Relaxed surfaces of Ti5Ga2C3 (R-3m)

Miller indices refer to the conventional cell with roughly a = 3.1 Å, c = 47.4 Å. A slab's termination, or an adsorbate's site, needn't be the most stable one. Unless it was free, the lattice is the bulk crystal's, which may come from another functional.

A (01-15) slab (15 C, 10 Ga and 25 Ti atoms), relaxed in r2SCAN with the first 21 atoms held:
50
Lattice="3.0744 0 0 1.5372 16.418 0 0 0 28.727" pbc="T T F"
C 3.074 13.492 11.746
Ti 1.537 12.224 12.312
Ga 3.074 2.962 12.477
C 1.537 6.41 12.523
Ga 3.074 9.858 12.569
Ti 1.537 0.595 12.734
C 1.537 15.745 13.3
Ti 3.074 7.271 13.687
Ti 3.074 14.259 13.805
Ti 1.537 4.829 13.923
C 1.537 12.773 14.309
Ti 3.074 11.505 14.875
Ga 1.537 2.242 15.04
C 3.074 5.69 15.087
Ga 1.537 9.138 15.133
Ti 1.537 16.294 15.298
C 3.074 15.026 15.864
Ti 1.537 6.551 16.25
Ti 1.537 13.539 16.368
Ti 3.074 4.11 16.486
C 3.074 12.053 16.873
Ga 3.074 4.231 7.645
Ti 1.537 1.949 7.726
C 3.074 0.68 8.123
Ti 3.074 15.671 8.789
Ti 1.537 6.138 8.883
C 1.537 14.192 9.144
Ti 3.074 12.962 9.737
C 3.074 7.046 9.897
Ga 1.537 3.622 9.978
Ti 3.074 1.312 10.178
Ga 1.537 10.565 10.198
C 1.537 0.016 10.738
Ti 1.537 7.944 11.065
Ti 1.537 14.974 11.257
Ti 3.074 5.503 11.376
Ti 1.537 10.762 17.42
Ga 3.074 1.531 17.574
C 1.537 4.964 17.626
Ga 3.074 8.412 17.685
Ti 3.074 15.54 17.879
C 1.537 14.299 18.474
Ti 3.074 5.849 18.797
Ti 3.074 12.811 18.821
Ti 1.537 3.415 19.028
C 1.537 11.366 19.487
Ti 3.074 10.099 19.886
Ga 1.537 7.812 20.139
C 3.074 4.201 20.28
Ti 1.537 5.228 21.099

A (10-11) slab (12 C, 8 Ga and 20 Ti atoms), relaxed in r2SCAN with the first 18 atoms held:
40
Lattice="3.0744 0 0 -1.5372 15.8318 0 0 0 27.4944" pbc="T T F"
Ti 1.537 9.182 11.406
Ga 1.537 4.713 11.657
Ti 1.537 0.149 11.913
Ga 0 11.417 12.169
Ti 0 6.948 12.42
Ti 0 2.558 12.667
C 1.537 14.738 12.872
C 1.537 8.14 13.242
C 1.537 1.541 13.613
Ti 0 13.722 13.818
Ti 0 9.331 14.064
Ga 0 4.863 14.315
Ti 0 0.299 14.571
Ga 1.537 11.566 14.828
Ti 1.537 7.098 15.079
Ti 1.537 2.707 15.325
C 0 14.887 15.53
C 0 8.289 15.901
Ti 0 2.29 7.634
C 1.537 1.178 8.225
Ga 0 4.643 9.11
Ti 0 0.034 9.364
Ti 1.537 6.799 9.877
Ti 1.537 2.443 10.026
C 0 14.577 10.172
C 0 8.027 10.513
C 0 1.37 10.97
Ti 1.537 13.591 11.13
C 0 1.662 16.283
Ti 1.537 13.841 16.476
Ti 1.537 9.489 16.722
Ga 1.537 5.048 16.798
Ti 1.537 0.416 17.112
Ga 0 11.717 17.434
Ti 0 7.249 17.713
C 1.537 15.095 18.222
C 1.537 8.385 18.617
Ti 0 14.041 19.015
Ti 0 9.612 19.255
Ga 1.537 11.848 19.776
